Relaxed structures from a DFT study of the etch step (*O)3Si(OH) + HF(g) → (*O)3SiF + H2O(g) (HF replacing OH, with a neighbouring group of the surface as the proton's relay) on amorphous SiO2 with 4.1 OH per nm²

They can include metastable forms and reference structures, such as a clean host or a free molecule. Learned potentials proposed many of the starting structures, and made any amorphous part.

A slab (FH13O60Si29), relaxed in r2SCAN+rVV10 with the first 34 atoms held:
103
Lattice="12.0481 0 0 -0.1842 12.0409 0 0 0 25" pbc="T T F"
H 6.495 8.504 6
H 1.397 2.37 6.221
H 5.891 4.253 6.189
H 11.44 11.547 6.235
O 0.269 11.591 6.618
O 0.771 2.226 6.933
O 8.161 3.645 7.092
H 10.633 4.226 7.212
Si 6.606 3.958 7.436
Si 6.571 8.685 7.449
Si 0.771 0.764 7.654
O 7.192 10.182 7.744
H 2.94 4.14 7.884
Si 9.444 3.98 8.027
O 5.941 2.668 8.148
O 7.549 7.546 8.092
O 5.076 8.57 8.086
O 2.237 0.405 8.21
O 6.488 5.182 8.481
O 9.145 0.083 8.704
O 11.695 0.874 8.784
O 9.067 5.368 8.81
O 3.884 10.753 8.875
O 9.703 2.679 8.951
Si 7.654 6.183 8.968
Si 7.948 10.878 9.001
Si 3.326 0.06 9.347
Si 10.2 1.178 9.301
Si 4.285 9.267 9.312
O 8.806 9.659 9.647
O 2.968 8.441 9.835
O 6.863 11.426 10.101
O 5.329 9.28 10.562
O 2.308 11.819 10.685
Si 3.008 4.291 9.328
O 2.994 5.887 9.461
O 4.47 1.167 9.661
Si 5.364 2.519 9.671
O 4.379 3.75 9.985
O 1.801 3.58 10.148
O 7.345 6.422 10.545
Si 2.848 7.02 10.569
O 6.522 2.644 10.815
O 10.348 1.088 10.901
Si 9.196 9.488 11.216
O 1.404 6.797 11.282
O 10.685 10.011 11.477
O 11.737 3.255 11.567
O 4.132 7.023 11.573
O 9.051 3.187 11.745
Si 1.304 3.296 11.667
O 9.011 7.977 11.737
Si 7.1 11.495 11.707
Si 10.447 2.352 11.918
Si 4.958 8.398 11.907
O 7.946 0.874 12.028
Si 7.617 2.45 12.002
Si 7.668 7.095 11.975
Si 2.012 0.281 12.139
O 8.176 10.372 12.099
O 1.973 1.914 12.222
O 0.328 11.804 12.349
O 6.402 7.992 12.487
O 1.705 4.565 12.631
Si 1.169 6.103 12.73
O 5.846 11.328 12.72
Si 11.438 10.581 12.786
O 3.958 9.241 12.851
O 7.964 6.088 13.202
O 11.695 6.104 13.321
O 0.259 9.314 13.3
O 2.746 11.604 13.268
O 10.676 1.821 13.415
O 7.189 2.791 13.527
O 1.931 7.137 13.742
O 10.403 11.201 13.878
Si 3.354 10.261 13.955
Si 1.142 8.451 14.345
Si 5.914 11.339 14.373
Si 10.307 0.661 14.483
O 8.718 0.842 14.77
Si 8.153 6.478 14.778
O 6.18 0.804 14.911
Si 7.417 1.848 14.86
Si 11.317 6.435 14.882
O 2.27 9.469 14.88
O 7.15 10.415 14.896
O 4.558 10.684 14.927
H 7.995 10.881 14.931
H 7.37 8.709 14.986
O 9.748 6.544 15.053
O 7.39 7.781 15.283
O 0.07 7.775 15.374
O 7.537 5.298 15.724
O 11.201 0.773 15.81
O 11.825 5.197 15.846
H 7.63 3.671 16.086
O 7.454 2.716 16.19
H 11.063 1.59 16.315
H 0.625 5.3 16.284
H 6.831 5.618 16.292
H 10.968 3.985 16.352
F 10.44 3.244 16.647

A slab (FH13O60Si29), relaxed in r2SCAN+rVV10 with the first 34 atoms held:
103
Lattice="12.0481 0 0 -0.1842 12.0409 0 0 0 25" pbc="T T F"
H 6.495 8.504 6
H 1.397 2.37 6.221
H 5.891 4.253 6.189
H 11.44 11.547 6.235
O 0.269 11.591 6.618
O 0.771 2.226 6.933
O 8.161 3.645 7.092
H 10.633 4.226 7.212
Si 6.606 3.958 7.436
Si 6.571 8.685 7.449
Si 0.771 0.764 7.654
O 7.192 10.182 7.744
H 2.94 4.14 7.884
Si 9.444 3.98 8.027
O 5.941 2.668 8.148
O 7.549 7.546 8.092
O 5.076 8.57 8.086
O 2.237 0.405 8.21
O 6.488 5.182 8.481
O 9.145 0.083 8.704
O 11.695 0.874 8.784
O 9.067 5.368 8.81
O 3.884 10.753 8.875
O 9.703 2.679 8.951
Si 7.654 6.183 8.968
Si 7.948 10.878 9.001
Si 3.326 0.06 9.347
Si 10.2 1.178 9.301
Si 4.285 9.267 9.312
O 8.806 9.659 9.647
O 2.968 8.441 9.835
O 6.863 11.426 10.101
O 5.329 9.28 10.562
O 2.308 11.819 10.685
Si 2.993 4.291 9.332
O 2.976 5.887 9.46
O 4.476 1.165 9.664
Si 5.361 2.523 9.678
O 4.371 3.751 9.984
O 1.788 3.577 10.155
O 7.322 6.453 10.525
Si 2.845 7.018 10.576
O 10.302 1.074 10.906
O 6.497 2.649 10.864
Si 9.238 9.499 11.202
O 1.414 6.793 11.304
O 4.156 7.008 11.55
O 10.727 10.019 11.452
O 11.725 3.216 11.583
Si 1.297 3.294 11.68
O 9.022 7.994 11.716
Si 7.096 11.453 11.704
O 9.023 3.151 11.809
Si 10.435 2.32 11.942
Si 7.668 7.131 11.939
Si 4.953 8.393 11.903
O 7.851 0.85 12.114
Si 7.584 2.43 12.058
O 8.242 10.401 12.094
Si 2.035 0.282 12.151
O 1.986 1.915 12.224
O 0.349 11.81 12.383
O 6.408 8.008 12.493
O 1.684 4.563 12.638
O 5.861 11.144 12.694
Si 1.167 6.11 12.764
O 3.909 9.213 12.819
Si 11.468 10.566 12.784
O 7.994 6.063 13.096
O 0.288 9.3 13.272
O 2.794 11.61 13.267
O 10.661 1.766 13.428
O 11.699 6.136 13.354
O 7.202 2.764 13.633
O 1.95 7.147 13.753
Si 3.349 10.235 13.947
O 10.402 11.161 13.872
Si 5.957 11.126 14.343
Si 1.152 8.45 14.356
Si 10.313 0.611 14.505
H 7.708 4.201 14.556
H 8.05 10.375 14.587
Si 8.249 6.305 14.687
O 6.201 0.611 14.821
O 8.743 0.819 14.855
Si 7.375 1.692 14.913
Si 11.326 6.485 14.932
O 2.254 9.497 14.884
O 7.154 10.157 14.869
O 4.585 10.546 14.924
O 9.745 6.803 14.98
O 8.098 4.763 15.262
H 7.13 8.197 15.262
O 7.165 7.238 15.398
O 0.081 7.832 15.392
O 11.25 0.696 15.809
H 9.265 3.937 15.787
O 11.802 5.321 15.923
F 10.005 3.357 16.042
H 11.292 4.503 15.997
O 7.182 2.453 16.308
H 11.114 1.451 16.388
H 7.254 3.403 16.41

A slab (FH13O60Si29), relaxed in r2SCAN+rVV10 with the first 34 atoms held:
103
Lattice="12.0481 0 0 -0.1842 12.0409 0 0 0 25" pbc="T T F"
H 6.495 8.504 6
H 1.397 2.37 6.221
H 5.891 4.253 6.189
H 11.44 11.547 6.235
O 0.269 11.591 6.618
O 0.771 2.226 6.933
O 8.161 3.645 7.092
H 10.633 4.226 7.212
Si 6.606 3.958 7.436
Si 6.571 8.685 7.449
Si 0.771 0.764 7.654
O 7.192 10.182 7.744
H 2.94 4.14 7.884
Si 9.444 3.98 8.027
O 5.941 2.668 8.148
O 7.549 7.546 8.092
O 5.076 8.57 8.086
O 2.237 0.405 8.21
O 6.488 5.182 8.481
O 9.145 0.083 8.704
O 11.695 0.874 8.784
O 9.067 5.368 8.81
O 3.884 10.753 8.875
O 9.703 2.679 8.951
Si 7.654 6.183 8.968
Si 7.948 10.878 9.001
Si 3.326 0.06 9.347
Si 10.2 1.178 9.301
Si 4.285 9.267 9.312
O 8.806 9.659 9.647
O 2.968 8.441 9.835
O 6.863 11.426 10.101
O 5.329 9.28 10.562
O 2.308 11.819 10.685
Si 3.012 4.295 9.33
O 3.006 5.891 9.459
O 4.472 1.165 9.66
Si 5.362 2.517 9.668
O 4.386 3.752 9.986
O 1.811 3.583 10.155
O 7.315 6.418 10.534
Si 2.848 7.02 10.572
O 6.521 2.624 10.818
O 10.34 1.09 10.901
Si 9.2 9.469 11.215
O 1.406 6.79 11.28
O 11.732 3.273 11.54
O 10.685 9.986 11.507
O 4.135 7.027 11.573
O 9.042 3.185 11.747
Si 1.3 3.307 11.672
O 8.995 7.956 11.711
Si 7.107 11.486 11.703
Si 10.452 2.366 11.904
Si 4.959 8.4 11.91
Si 7.617 2.441 11.999
Si 7.65 7.08 11.963
Si 2.007 0.277 12.144
O 7.946 0.863 12.063
O 8.184 10.363 12.102
O 1.947 1.91 12.218
O 0.331 11.777 12.376
O 6.406 7.998 12.49
O 1.694 4.573 12.636
Si 1.179 6.119 12.746
O 5.861 11.305 12.719
Si 11.425 10.568 12.822
O 3.969 9.253 12.854
O 7.929 6.037 13.16
O 11.713 6.141 13.342
O 2.763 11.614 13.268
O 10.694 1.838 13.396
O 0.228 9.311 13.377
O 7.177 2.777 13.532
O 1.965 7.17 13.716
O 10.356 11.22 13.877
Si 3.364 10.269 13.961
Si 1.171 8.444 14.378
Si 5.955 11.25 14.366
Si 10.361 0.696 14.488
H 8.024 10.39 14.496
Si 8.243 6.446 14.717
O 9.695 7.198 14.721
Si 7.425 1.814 14.827
Si 11.184 6.605 14.828
O 6.259 0.712 14.929
O 8.798 0.955 14.872
O 2.285 9.488 14.891
O 7.14 10.25 14.857
O 4.573 10.677 14.938
H 7.026 8.311 15.149
O 7.11 7.372 15.371
O 0.15 7.736 15.426
O 8.505 5.126 15.616
O 11.325 0.834 15.759
F 0.528 3.232 15.776
H 0.009 4.047 15.803
H 7.88 4.401 15.798
O 11.16 5.301 15.822
H 11.789 1.682 15.873
H 10.23 5.02 15.976
O 7.305 2.833 16.095
H 7.279 2.453 16.975

A slab (FH11O59Si29), relaxed in r2SCAN+rVV10 with the first 34 atoms held:
100
Lattice="12.0481 0 0 -0.1842 12.0409 0 0 0 25" pbc="T T F"
H 6.495 8.504 6
H 1.397 2.37 6.221
H 5.891 4.253 6.189
H 11.44 11.547 6.235
O 0.269 11.591 6.618
O 0.771 2.226 6.933
O 8.161 3.645 7.092
H 10.633 4.226 7.212
Si 6.606 3.958 7.436
Si 6.571 8.685 7.449
Si 0.771 0.764 7.654
O 7.192 10.182 7.744
H 2.94 4.14 7.884
Si 9.444 3.98 8.027
O 5.941 2.668 8.148
O 7.549 7.546 8.092
O 5.076 8.57 8.086
O 2.237 0.405 8.21
O 6.488 5.182 8.481
O 9.145 0.083 8.704
O 11.695 0.874 8.784
O 9.067 5.368 8.81
O 3.884 10.753 8.875
O 9.703 2.679 8.951
Si 7.654 6.183 8.968
Si 7.948 10.878 9.001
Si 3.326 0.06 9.347
Si 10.2 1.178 9.301
Si 4.285 9.267 9.312
O 8.806 9.659 9.647
O 2.968 8.441 9.835
O 6.863 11.426 10.101
O 5.329 9.28 10.562
O 2.308 11.819 10.685
Si 3.016 4.295 9.329
O 3.014 5.891 9.451
O 4.472 1.164 9.661
Si 5.365 2.515 9.671
O 4.387 3.749 9.988
O 1.811 3.587 10.154
O 7.32 6.432 10.53
Si 2.853 7.017 10.567
O 6.521 2.617 10.825
O 10.332 1.09 10.904
Si 9.201 9.47 11.212
O 1.409 6.779 11.269
O 11.73 3.263 11.539
O 10.682 10.006 11.489
O 4.141 7.02 11.567
Si 1.299 3.305 11.668
O 9.004 7.963 11.72
Si 7.099 11.478 11.702
O 9.035 3.17 11.782
Si 10.451 2.359 11.915
Si 4.962 8.393 11.908
Si 7.603 2.433 12.022
Si 7.66 7.079 11.967
Si 2.009 0.278 12.143
O 7.932 0.853 12.083
O 8.185 10.363 12.104
O 1.955 1.912 12.219
O 0.327 11.793 12.371
O 6.41 7.997 12.492
O 1.69 4.566 12.641
Si 1.165 6.115 12.735
O 5.847 11.271 12.703
O 3.955 9.238 12.844
Si 11.425 10.576 12.805
O 7.947 6.021 13.136
O 11.703 6.135 13.325
O 0.23 9.319 13.346
O 2.757 11.606 13.268
O 10.724 1.825 13.404
O 7.143 2.758 13.552
O 1.951 7.164 13.71
O 10.358 11.221 13.875
Si 3.351 10.252 13.954
H 7.977 10.281 14.343
Si 1.145 8.438 14.362
Si 5.947 11.212 14.351
Si 10.346 0.698 14.483
Si 8.224 6.323 14.732
Si 7.402 1.787 14.837
O 9.7 7.006 14.818
O 7.142 10.217 14.825
O 6.252 0.674 14.903
O 8.802 0.983 14.893
Si 11.22 6.511 14.864
O 2.263 9.481 14.881
O 4.564 10.648 14.932
H 7.042 8.227 15.154
O 7.106 7.288 15.372
O 0.113 7.754 15.402
O 8.309 4.938 15.531
O 11.342 0.917 15.734
O 11.336 5.234 15.84
H 7.546 4.538 15.949
H 0.119 4.769 15.946
F 7.221 2.641 16.149
H 11.336 0.295 16.463

A slab (FH11O59Si29), relaxed in r2SCAN+rVV10 with the first 34 atoms held:
100
Lattice="12.0481 0 0 -0.1842 12.0409 0 0 0 25" pbc="T T F"
H 6.495 8.504 6
H 1.397 2.37 6.221
H 5.891 4.253 6.189
H 11.44 11.547 6.235
O 0.269 11.591 6.618
O 0.771 2.226 6.933
O 8.161 3.645 7.092
H 10.633 4.226 7.212
Si 6.606 3.958 7.436
Si 6.571 8.685 7.449
Si 0.771 0.764 7.654
O 7.192 10.182 7.744
H 2.94 4.14 7.884
Si 9.444 3.98 8.027
O 5.941 2.668 8.148
O 7.549 7.546 8.092
O 5.076 8.57 8.086
O 2.237 0.405 8.21
O 6.488 5.182 8.481
O 9.145 0.083 8.704
O 11.695 0.874 8.784
O 9.067 5.368 8.81
O 3.884 10.753 8.875
O 9.703 2.679 8.951
Si 7.654 6.183 8.968
Si 7.948 10.878 9.001
Si 3.326 0.06 9.347
Si 10.2 1.178 9.301
Si 4.285 9.267 9.312
O 8.806 9.659 9.647
O 2.968 8.441 9.835
O 6.863 11.426 10.101
O 5.329 9.28 10.562
O 2.308 11.819 10.685
Si 3.019 4.296 9.327
O 3.014 5.892 9.452
O 4.47 1.166 9.662
Si 5.364 2.516 9.665
O 4.389 3.752 9.988
O 1.816 3.586 10.149
O 7.332 6.407 10.544
Si 2.845 7.018 10.566
O 6.535 2.633 10.798
O 10.339 1.084 10.903
Si 9.196 9.47 11.215
O 1.399 6.775 11.264
O 11.738 3.267 11.531
O 10.687 9.981 11.493
O 4.124 7.027 11.576
Si 1.305 3.302 11.662
O 9 7.956 11.72
Si 7.1 11.477 11.715
O 9.058 3.176 11.758
Si 10.466 2.354 11.909
Si 4.951 8.402 11.906
Si 7.621 2.446 11.985
Si 7.654 7.085 11.972
Si 2.002 0.274 12.139
O 7.928 0.866 12.072
O 8.181 10.36 12.091
O 1.951 1.908 12.217
O 0.326 11.776 12.349
O 6.394 7.99 12.478
O 1.699 4.563 12.638
Si 1.17 6.109 12.73
O 5.856 11.293 12.735
Si 11.423 10.567 12.805
O 3.964 9.248 12.86
O 7.924 6.076 13.206
O 11.71 6.113 13.336
O 2.742 11.61 13.271
O 10.743 1.829 13.399
O 0.227 9.313 13.368
O 7.168 2.824 13.506
O 1.958 7.159 13.703
O 10.377 11.227 13.869
Si 3.358 10.271 13.96
Si 1.155 8.432 14.367
Si 5.953 11.298 14.393
Si 10.333 0.691 14.468
O 8.796 1.031 14.845
Si 7.412 1.839 14.784
Si 8.18 6.512 14.766
O 6.206 0.796 14.891
Si 11.245 6.48 14.877
O 9.724 6.967 14.878
O 2.278 9.473 14.885
H 7.326 9.558 14.917
O 4.555 10.704 14.938
O 7.229 10.529 14.962
O 7.333 7.856 15.177
O 0.141 7.716 15.414
O 11.3 0.916 15.746
H 6.547 7.671 15.697
H 7.743 4.468 15.775
O 11.324 5.184 15.838
O 7.703 5.426 15.832
H 0.052 4.624 15.86
F 7.36 2.787 16.053
H 11.347 0.234 16.417

A slab (FH11O59Si29), relaxed in r2SCAN+rVV10 with the first 34 atoms held:
100
Lattice="12.0481 0 0 -0.1842 12.0409 0 0 0 25" pbc="T T F"
H 6.495 8.504 6
H 1.397 2.37 6.221
H 5.891 4.253 6.189
H 11.44 11.547 6.235
O 0.269 11.591 6.618
O 0.771 2.226 6.933
O 8.161 3.645 7.092
H 10.633 4.226 7.212
Si 6.606 3.958 7.436
Si 6.571 8.685 7.449
Si 0.771 0.764 7.654
O 7.192 10.182 7.744
H 2.94 4.14 7.884
Si 9.444 3.98 8.027
O 5.941 2.668 8.148
O 7.549 7.546 8.092
O 5.076 8.57 8.086
O 2.237 0.405 8.21
O 6.488 5.182 8.481
O 9.145 0.083 8.704
O 11.695 0.874 8.784
O 9.067 5.368 8.81
O 3.884 10.753 8.875
O 9.703 2.679 8.951
Si 7.654 6.183 8.968
Si 7.948 10.878 9.001
Si 3.326 0.06 9.347
Si 10.2 1.178 9.301
Si 4.285 9.267 9.312
O 8.806 9.659 9.647
O 2.968 8.441 9.835
O 6.863 11.426 10.101
O 5.329 9.28 10.562
O 2.308 11.819 10.685
Si 3.014 4.297 9.33
O 3.01 5.892 9.46
O 4.473 1.164 9.661
Si 5.363 2.516 9.668
O 4.387 3.751 9.987
O 1.811 3.586 10.153
O 7.312 6.426 10.53
Si 2.847 7.02 10.575
O 6.524 2.619 10.818
O 10.334 1.089 10.903
Si 9.199 9.467 11.213
O 1.408 6.786 11.282
O 11.732 3.266 11.537
O 10.684 9.994 11.492
O 4.138 7.027 11.573
Si 1.301 3.311 11.67
O 8.996 7.957 11.714
Si 7.103 11.481 11.702
O 9.043 3.174 11.773
Si 10.457 2.359 11.912
Si 4.96 8.399 11.911
Si 7.612 2.436 12.006
Si 7.651 7.078 11.963
Si 2.007 0.283 12.141
O 7.941 0.856 12.075
O 8.184 10.361 12.105
O 1.953 1.915 12.217
O 0.325 11.793 12.362
O 6.408 7.998 12.494
O 1.69 4.573 12.638
O 5.855 11.292 12.713
Si 1.169 6.12 12.753
Si 11.435 10.569 12.801
O 3.967 9.253 12.852
O 7.932 6.019 13.138
O 11.707 6.158 13.342
O 0.25 9.322 13.343
O 2.755 11.615 13.267
O 10.723 1.825 13.401
O 7.156 2.764 13.538
O 1.966 7.171 13.718
O 10.367 11.212 13.872
Si 3.354 10.267 13.958
H 7.964 10.262 14.343
Si 1.163 8.444 14.367
Si 5.949 11.228 14.36
Si 10.358 0.689 14.477
Si 8.259 6.373 14.709
O 9.693 7.138 14.734
Si 7.419 1.79 14.818
O 7.133 10.22 14.834
O 6.262 0.69 14.923
O 8.81 0.977 14.881
Si 11.2 6.572 14.862
O 2.273 9.493 14.889
O 4.562 10.675 14.939
H 6.995 8.192 15.19
O 7.103 7.254 15.394
O 0.126 7.774 15.412
O 8.505 5.005 15.538
O 11.339 0.912 15.736
H 7.785 4.446 15.842
O 11.306 5.32 15.866
H 10.473 4.856 16.021
F 7.288 2.705 16.102
H 11.404 0.246 16.422

A slab (FH11O59Si29), relaxed in r2SCAN+rVV10 with the first 34 atoms held:
100
Lattice="12.0481 0 0 -0.1842 12.0409 0 0 0 25" pbc="T T F"
H 6.495 8.504 6
H 1.397 2.37 6.221
H 5.891 4.253 6.189
H 11.44 11.547 6.235
O 0.269 11.591 6.618
O 0.771 2.226 6.933
O 8.161 3.645 7.092
H 10.633 4.226 7.212
Si 6.606 3.958 7.436
Si 6.571 8.685 7.449
Si 0.771 0.764 7.654
O 7.192 10.182 7.744
H 2.94 4.14 7.884
Si 9.444 3.98 8.027
O 5.941 2.668 8.148
O 7.549 7.546 8.092
O 5.076 8.57 8.086
O 2.237 0.405 8.21
O 6.488 5.182 8.481
O 9.145 0.083 8.704
O 11.695 0.874 8.784
O 9.067 5.368 8.81
O 3.884 10.753 8.875
O 9.703 2.679 8.951
Si 7.654 6.183 8.968
Si 7.948 10.878 9.001
Si 3.326 0.06 9.347
Si 10.2 1.178 9.301
Si 4.285 9.267 9.312
O 8.806 9.659 9.647
O 2.968 8.441 9.835
O 6.863 11.426 10.101
O 5.329 9.28 10.562
O 2.308 11.819 10.685
Si 3.013 4.296 9.33
O 3.007 5.892 9.461
O 4.473 1.164 9.661
Si 5.363 2.517 9.668
O 4.386 3.751 9.987
O 1.81 3.585 10.153
O 7.311 6.428 10.529
Si 2.847 7.02 10.576
O 6.524 2.621 10.819
O 10.334 1.089 10.903
Si 9.2 9.467 11.213
O 1.408 6.788 11.284
O 11.732 3.265 11.54
O 10.684 9.995 11.49
O 4.138 7.027 11.572
Si 1.301 3.311 11.67
O 8.996 7.958 11.714
Si 7.102 11.48 11.703
O 9.042 3.173 11.775
Si 10.457 2.358 11.913
Si 4.96 8.399 11.912
Si 7.611 2.436 12.007
Si 7.652 7.078 11.962
Si 2.008 0.283 12.141
O 7.94 0.856 12.074
O 8.185 10.362 12.105
O 1.955 1.915 12.217
O 0.325 11.795 12.361
O 6.408 7.997 12.497
O 1.692 4.573 12.637
O 5.855 11.29 12.714
Si 1.17 6.119 12.753
Si 11.437 10.569 12.799
O 3.965 9.252 12.852
O 7.933 6.013 13.132
O 11.708 6.157 13.341
O 0.256 9.322 13.335
O 2.755 11.614 13.267
O 10.722 1.822 13.402
O 7.155 2.761 13.54
O 1.966 7.168 13.721
O 10.371 11.209 13.874
Si 3.354 10.266 13.958
H 7.962 10.254 14.347
Si 1.163 8.444 14.365
Si 5.949 11.225 14.361
Si 10.356 0.685 14.477
Si 8.265 6.35 14.704
O 9.69 7.131 14.73
Si 7.418 1.786 14.819
O 7.131 10.218 14.838
O 6.259 0.688 14.923
O 8.807 0.97 14.878
Si 11.2 6.573 14.861
O 2.271 9.494 14.889
O 4.56 10.674 14.939
H 6.973 8.142 15.205
O 7.102 7.207 15.41
O 0.12 7.78 15.408
O 8.527 4.974 15.515
O 11.334 0.911 15.738
H 7.808 4.434 15.855
O 11.314 5.324 15.869
H 10.485 4.85 16.013
F 7.29 2.695 16.108
H 11.404 0.243 16.42

A slab (FH11O59Si29), relaxed in r2SCAN+rVV10 with the first 34 atoms held:
100
Lattice="12.0481 0 0 -0.1842 12.0409 0 0 0 25" pbc="T T F"
H 6.495 8.504 6
H 1.397 2.37 6.221
H 5.891 4.253 6.189
H 11.44 11.547 6.235
O 0.269 11.591 6.618
O 0.771 2.226 6.933
O 8.161 3.645 7.092
H 10.633 4.226 7.212
Si 6.606 3.958 7.436
Si 6.571 8.685 7.449
Si 0.771 0.764 7.654
O 7.192 10.182 7.744
H 2.94 4.14 7.884
Si 9.444 3.98 8.027
O 5.941 2.668 8.148
O 7.549 7.546 8.092
O 5.076 8.57 8.086
O 2.237 0.405 8.21
O 6.488 5.182 8.481
O 9.145 0.083 8.704
O 11.695 0.874 8.784
O 9.067 5.368 8.81
O 3.884 10.753 8.875
O 9.703 2.679 8.951
Si 7.654 6.183 8.968
Si 7.948 10.878 9.001
Si 3.326 0.06 9.347
Si 10.2 1.178 9.301
Si 4.285 9.267 9.312
O 8.806 9.659 9.647
O 2.968 8.441 9.835
O 6.863 11.426 10.101
O 5.329 9.28 10.562
O 2.308 11.819 10.685
Si 3.015 4.295 9.33
O 3.007 5.891 9.458
O 4.472 1.165 9.661
Si 5.367 2.515 9.672
O 4.387 3.75 9.987
O 1.81 3.587 10.154
O 7.312 6.439 10.525
Si 2.851 7.019 10.572
O 6.521 2.619 10.828
O 10.336 1.093 10.904
Si 9.203 9.473 11.211
O 1.409 6.781 11.282
O 11.728 3.27 11.54
O 10.687 10.004 11.487
O 4.14 7.023 11.57
Si 1.297 3.305 11.667
O 9.007 7.964 11.715
Si 7.102 11.48 11.704
O 9.033 3.169 11.794
Si 10.45 2.361 11.916
Si 4.964 8.396 11.91
Si 7.599 2.431 12.031
Si 7.66 7.085 11.957
Si 2.013 0.278 12.143
O 7.94 0.853 12.072
O 8.188 10.364 12.104
O 1.951 1.912 12.219
O 0.334 11.787 12.372
O 6.412 7.996 12.494
O 1.691 4.563 12.645
Si 1.171 6.112 12.746
O 5.857 11.274 12.714
O 3.958 9.241 12.847
Si 11.432 10.571 12.803
O 7.959 6.013 13.109
O 0.235 9.31 13.341
O 2.764 11.612 13.269
O 10.74 1.823 13.401
O 11.711 6.119 13.353
O 7.129 2.745 13.556
O 1.955 7.161 13.723
O 10.369 11.213 13.878
Si 3.359 10.259 13.956
Si 1.154 8.442 14.364
H 7.979 10.276 14.356
Si 5.956 11.218 14.363
Si 10.347 0.693 14.476
Si 8.25 6.29 14.694
O 9.695 7.049 14.816
O 7.145 10.214 14.838
O 6.258 0.676 14.922
O 8.803 0.975 14.868
Si 7.406 1.798 14.857
Si 11.213 6.536 14.871
O 2.266 9.489 14.881
O 4.569 10.652 14.937
H 7.086 8.155 15.244
O 8.311 4.816 15.333
O 7.126 7.203 15.4
O 0.117 7.765 15.409
O 11.332 0.918 15.738
H -0.004 4.707 15.912
O 11.274 5.276 15.884
F 7.284 2.604 16.195
H 8.539 4.707 16.257
H 11.369 0.256 16.429

A slab (FH11O59Si29), relaxed in r2SCAN+rVV10 with the first 34 atoms held:
100
Lattice="12.0481 0 0 -0.1842 12.0409 0 0 0 25" pbc="T T F"
H 6.495 8.504 6
H 1.397 2.37 6.221
H 5.891 4.253 6.189
H 11.44 11.547 6.236
O 0.269 11.59 6.618
O 0.771 2.226 6.933
O 8.161 3.645 7.092
H 10.634 4.226 7.212
Si 6.606 3.958 7.436
Si 6.571 8.685 7.449
Si 0.771 0.764 7.654
O 7.192 10.182 7.744
H 2.94 4.14 7.884
Si 9.444 3.98 8.027
O 5.941 2.668 8.148
O 7.549 7.546 8.092
O 5.076 8.57 8.086
O 2.237 0.405 8.21
O 6.488 5.182 8.481
O 9.145 0.083 8.704
O 11.695 0.874 8.784
O 9.067 5.368 8.81
O 3.884 10.753 8.875
O 9.703 2.679 8.951
Si 7.654 6.183 8.968
Si 7.948 10.878 9
Si 3.326 0.06 9.346
Si 10.2 1.178 9.301
Si 4.285 9.267 9.312
O 8.806 9.659 9.647
O 2.968 8.441 9.835
O 6.863 11.426 10.101
O 5.329 9.28 10.562
O 2.308 11.819 10.685
Si 3.014 4.294 9.33
O 3.004 5.89 9.461
O 4.472 1.165 9.661
Si 5.366 2.516 9.673
O 4.386 3.75 9.987
O 1.809 3.586 10.154
O 7.307 6.441 10.522
Si 2.851 7.02 10.574
O 6.521 2.619 10.828
O 10.337 1.094 10.904
Si 9.202 9.471 11.212
O 1.41 6.785 11.287
O 11.727 3.273 11.542
O 10.687 9.998 11.49
O 4.14 7.024 11.571
Si 1.296 3.306 11.668
O 9.003 7.961 11.715
Si 7.103 11.48 11.704
O 9.033 3.169 11.794
Si 10.45 2.362 11.917
Si 4.964 8.397 11.911
Si 7.599 2.432 12.032
Si 7.656 7.082 11.956
Si 2.012 0.279 12.142
O 7.939 0.854 12.072
O 8.189 10.364 12.104
O 1.948 1.912 12.219
O 0.334 11.783 12.371
O 6.41 7.994 12.499
O 1.695 4.564 12.644
O 5.858 11.273 12.714
Si 1.178 6.112 12.751
O 3.958 9.244 12.847
Si 11.431 10.569 12.804
O 7.953 5.999 13.098
O 0.235 9.309 13.344
O 2.765 11.615 13.268
O 10.741 1.821 13.401
O 11.72 6.12 13.364
O 7.128 2.748 13.556
O 1.962 7.163 13.728
O 10.37 11.213 13.879
Si 3.363 10.265 13.955
Si 1.162 8.447 14.364
H 7.981 10.266 14.373
Si 5.96 11.217 14.364
Si 10.347 0.694 14.477
Si 8.275 6.258 14.68
O 9.696 7.066 14.787
O 7.14 10.205 14.841
O 6.263 0.675 14.919
O 8.805 0.981 14.869
Si 7.406 1.803 14.859
Si 11.213 6.558 14.871
O 2.27 9.495 14.882
O 4.57 10.656 14.937
H 7.049 8.073 15.233
O 8.423 4.788 15.317
O 7.13 7.126 15.407
O 0.129 7.771 15.417
O 11.333 0.916 15.74
O 11.243 5.305 15.903
H 8.988 4.687 16.086
H 0.026 4.884 16.127
F 7.277 2.611 16.192
H 11.37 0.25 16.427
